Relaxed surfaces of Cu2Se (P-3m1)

Miller indices refer to the conventional cell with roughly a = 4.0 Å, c = 6.7 Å. A slab's termination, or an adsorbate's site, needn't be the most stable one. Unless it was free, the lattice is the bulk crystal's, which may come from another functional.

A (0001) slab (8 Cu and 4 Se atoms), relaxed in RPBE:
12
Lattice="4.0519 0 0 -2.026 3.5091 0 0 0 25.0189" pbc="T T F"
Se 2.026 1.17 5.746
Cu 0 0 6.353
Cu 0 2.339 7.389
Cu 2.026 1.17 8.249
Cu 0 0 9.284
Se 0 2.339 9.892
Se 2.026 1.17 15.127
Cu 0 0 15.735
Cu 0 2.339 16.77
Cu 2.026 1.17 17.63
Cu 0 0 18.666
Se 0 2.339 19.273

A (0001) slab with H added as an adsorbate (24 Cu, 1 H and 12 Se atoms), relaxed in RPBE with the first 18 atoms held:
37
Lattice="0 7.0182 0 -6.0779 3.5091 0 0 0 25.0189" pbc="T T F"
Se -2.026 1.17 4.496
Se -4.052 4.679 4.496
Se 0 4.679 4.496
Cu 0 0 5.103
Cu -2.026 3.509 5.103
Cu -4.052 7.018 5.103
Cu -4.052 2.339 6.139
Cu 0 2.339 6.139
Cu -2.026 5.848 6.139
Cu -2.026 1.17 6.999
Cu -4.052 4.679 6.999
Cu 0 4.679 6.999
Cu 0 0 8.034
Cu -2.026 3.509 8.034
Cu -4.052 7.018 8.034
Se -4.052 2.339 8.642
Se 0 2.339 8.642
Se -2.026 5.848 8.642
Se -3.932 4.609 13.67
Se -2.139 8.122 13.674
Se -6.077 8.319 13.674
Cu -1.82 3.39 14.574
Cu -6.073 3.757 14.553
Cu -4.264 6.89 14.553
Cu -2.024 5.858 15
Cu -4.059 9.351 15
Cu -0.001 2.34 15.921
Cu -3.891 4.586 16.213
Cu -0.009 4.859 16.222
Cu -2.186 8.106 16.222
Cu -1.777 3.365 17.476
Cu -6.076 3.795 17.476
Cu -4.299 6.874 17.476
Se -4.05 2.338 17.652
Se -2.024 5.847 17.652
Se -6.068 5.843 18.928
H -6.034 5.823 20.448

A (0001) slab with H added as an adsorbate (24 Cu, 1 H and 12 Se atoms), relaxed in RPBE with the first 18 atoms held:
37
Lattice="0 7.0182 0 -6.0779 3.5091 0 0 0 25.0189" pbc="T T F"
Se -2.026 1.17 4.496
Se -4.052 4.679 4.496
Se 0 4.679 4.496
Cu 0 0 5.103
Cu -2.026 3.509 5.103
Cu -4.052 7.018 5.103
Cu -4.052 2.339 6.139
Cu 0 2.339 6.139
Cu -2.026 5.848 6.139
Cu -2.026 1.17 6.999
Cu -4.052 4.679 6.999
Cu 0 4.679 6.999
Cu 0 0 8.034
Cu -2.026 3.509 8.034
Cu -4.052 7.018 8.034
Se -4.052 2.339 8.642
Se 0 2.339 8.642
Se -2.026 5.848 8.642
Se 0 4.512 13.607
Se -3.905 4.425 13.657
Se -2.173 7.934 13.657
Cu 0 6.984 13.89
Cu -1.933 3.169 14.615
Cu -4.145 6.678 14.615
Cu -1.806 5.714 15.113
Cu -4.272 9.223 15.113
Cu 0 1.856 15.682
Cu 0 4.269 16.056
Cu -3.744 4.41 16.251
Cu -2.334 7.919 16.251
Cu 0 6.723 16.865
Cu -1.568 3.022 17.559
Cu -4.509 6.531 17.559
Se -2.098 5.671 17.663
Se -3.98 9.18 17.663
Se 0 2.856 19.432
H 0 1.372 19.486

A (0001) slab with H added as an adsorbate (24 Cu, 1 H and 12 Se atoms), relaxed in RPBE with the first 18 atoms held:
37
Lattice="0 7.0182 0 -6.0779 3.5091 0 0 0 25.0189" pbc="T T F"
Se -2.026 1.17 4.496
Se -4.052 4.679 4.496
Se 0 4.679 4.496
Cu 0 0 5.103
Cu -2.026 3.509 5.103
Cu -4.052 7.018 5.103
Cu -4.052 2.339 6.139
Cu 0 2.339 6.139
Cu -2.026 5.848 6.139
Cu -2.026 1.17 6.999
Cu -4.052 4.679 6.999
Cu 0 4.679 6.999
Cu 0 0 8.034
Cu -2.026 3.509 8.034
Cu -4.052 7.018 8.034
Se -4.052 2.339 8.642
Se 0 2.339 8.642
Se -2.026 5.848 8.642
Se -1.991 1.172 13.758
Se -4.052 4.679 13.772
Se -6.059 8.217 13.758
Cu -2.007 3.521 14.046
Cu -4.032 7.029 14.046
Cu -6.066 3.516 14.323
Cu -3.536 2.065 15.535
Cu -2.485 5.584 15.531
Cu -6.058 6.433 15.535
Cu -4.641 4.339 16.342
Cu -1.387 0.832 16.354
Cu -6.051 8.91 16.354
Cu -2.004 3.525 17.089
Cu -4.027 7.029 17.089
Se -3.991 2.331 17.919
Se -2.036 5.842 17.92
Se -6.054 5.905 17.919
Cu -6.05 3.525 18.491
H -6.031 3.536 20.019

A (0001) slab (24 Cu and 12 Se atoms), relaxed in RPBE with the first 18 atoms held:
36
Lattice="0 7.0182 0 -6.0779 3.5091 0 0 0 25.0189" pbc="T T F"
Se -2.026 1.17 4.496
Se -4.052 4.679 4.496
Se 0 4.679 4.496
Cu 0 0 5.103
Cu -2.026 3.509 5.103
Cu -4.052 7.018 5.103
Cu -4.052 2.339 6.139
Cu 0 2.339 6.139
Cu -2.026 5.848 6.139
Cu -2.026 1.17 6.999
Cu -4.052 4.679 6.999
Cu 0 4.679 6.999
Cu 0 0 8.034
Cu -2.026 3.509 8.034
Cu -4.052 7.018 8.034
Se -4.052 2.339 8.642
Se 0 2.339 8.642
Se -2.026 5.848 8.642
Cu 0 6.92 13.778
Se 0 4.539 13.909
Se -4.015 4.602 13.909
Se -2.063 8.111 13.909
Cu -2.025 3.411 14.78
Cu -4.053 6.92 14.78
Cu 0 1.738 15.546
Cu -1.588 6.004 15.547
Cu -4.49 9.513 15.547
Cu 0 4.163 16.353
Cu -3.688 4.789 16.353
Cu -2.39 8.298 16.353
Cu 0 6.925 17.39
Cu -2.025 3.41 17.748
Cu -4.053 6.92 17.748
Se -2.008 5.761 18.05
Se -4.069 9.27 18.05
Se 0 2.223 18.063

A (0001) slab with CO added as an adsorbate (1 C, 24 Cu, 1 O and 12 Se atoms), relaxed in RPBE with the first 18 atoms held:
38
Lattice="0 7.0182 0 -6.0779 3.5091 0 0 0 25.0189" pbc="T T F"
Se -2.026 1.17 4.496
Se -4.052 4.679 4.496
Se 0 4.679 4.496
Cu 0 0 5.103
Cu -2.026 3.509 5.103
Cu -4.052 7.018 5.103
Cu -4.052 2.339 6.139
Cu 0 2.339 6.139
Cu -2.026 5.848 6.139
Cu -2.026 1.17 6.999
Cu -4.052 4.679 6.999
Cu 0 4.679 6.999
Cu 0 0 8.034
Cu -2.026 3.509 8.034
Cu -4.052 7.018 8.034
Se -4.052 2.339 8.642
Se 0 2.339 8.642
Se -2.026 5.848 8.642
Se -4.053 4.668 13.791
Se 0 4.667 13.79
Se -2.025 8.177 13.791
Cu -2.027 3.498 14.4
Cu -4.051 7.008 14.4
Cu 0 7.006 14.402
Cu 0 2.329 15.433
Cu -2.027 5.837 15.438
Cu -4.051 9.346 15.438
Cu -4.054 4.668 16.293
Cu 0 4.667 16.292
Cu -2.024 8.177 16.293
Cu -2.027 3.499 17.328
Cu -4.051 7.008 17.328
Cu 0 7.004 17.331
Se 0 2.327 17.935
Se -2.027 5.837 17.941
Se -4.051 9.346 17.941
O 0 4.86 21.971
C 0 3.778 22.328

A (0001) slab (24 Cu and 12 Se atoms), relaxed in RPBE with the first 18 atoms held:
36
Lattice="0 7.0182 0 -6.0779 3.5091 0 0 0 25.0189" pbc="T T F"
Se -2.026 1.17 4.496
Se -4.052 4.679 4.496
Se 0 4.679 4.496
Cu 0 0 5.103
Cu -2.026 3.509 5.103
Cu -4.052 7.018 5.103
Cu -4.052 2.339 6.139
Cu 0 2.339 6.139
Cu -2.026 5.848 6.139
Cu -2.026 1.17 6.999
Cu -4.052 4.679 6.999
Cu 0 4.679 6.999
Cu 0 0 8.034
Cu -2.026 3.509 8.034
Cu -4.052 7.018 8.034
Se -4.052 2.339 8.642
Se 0 2.339 8.642
Se -2.026 5.848 8.642
Se -4.053 4.668 13.791
Se 0 4.667 13.79
Se -2.025 8.177 13.791
Cu -2.027 3.498 14.4
Cu -4.051 7.008 14.4
Cu 0 7.006 14.402
Cu 0 2.329 15.433
Cu -2.027 5.837 15.438
Cu -4.051 9.346 15.438
Cu -4.054 4.668 16.293
Cu 0 4.667 16.292
Cu -2.024 8.177 16.293
Cu -2.027 3.499 17.328
Cu -4.051 7.008 17.328
Cu 0 7.004 17.331
Se 0 2.327 17.935
Se -2.027 5.837 17.941
Se -4.051 9.346 17.941

A (0001) slab with CO added as an adsorbate (1 C, 24 Cu, 1 O and 12 Se atoms), relaxed in RPBE with the first 18 atoms held:
38
Lattice="0 7.0182 0 -6.0779 3.5091 0 0 0 25.0189" pbc="T T F"
Se -2.026 1.17 4.496
Se -4.052 4.679 4.496
Se 0 4.679 4.496
Cu 0 0 5.103
Cu -2.026 3.509 5.103
Cu -4.052 7.018 5.103
Cu -4.052 2.339 6.139
Cu 0 2.339 6.139
Cu -2.026 5.848 6.139
Cu -2.026 1.17 6.999
Cu -4.052 4.679 6.999
Cu 0 4.679 6.999
Cu 0 0 8.034
Cu -2.026 3.509 8.034
Cu -4.052 7.018 8.034
Se -4.052 2.339 8.642
Se 0 2.339 8.642
Se -2.026 5.848 8.642
Se -4.057 4.59 13.76
Se -0.044 4.591 13.758
Se -2.049 8.134 13.761
Cu -4.076 6.941 13.992
Cu -0.024 6.941 14.036
Cu -2.05 3.433 14.36
Cu -5.669 5.54 15.451
Cu -2.068 6.266 15.453
Cu -4.499 9.018 15.453
Cu -3.51 4.266 16.348
Cu -2.046 1.755 16.35
Cu -0.603 4.277 16.352
Cu -4.078 6.941 16.998
Cu -0.026 6.941 16.964
Se -6.061 5.742 17.866
Se -2.05 5.82 17.866
Se -4.121 9.261 17.866
Cu -2.05 3.432 18.605
C -2.048 3.43 20.458
O -2.043 3.429 21.608
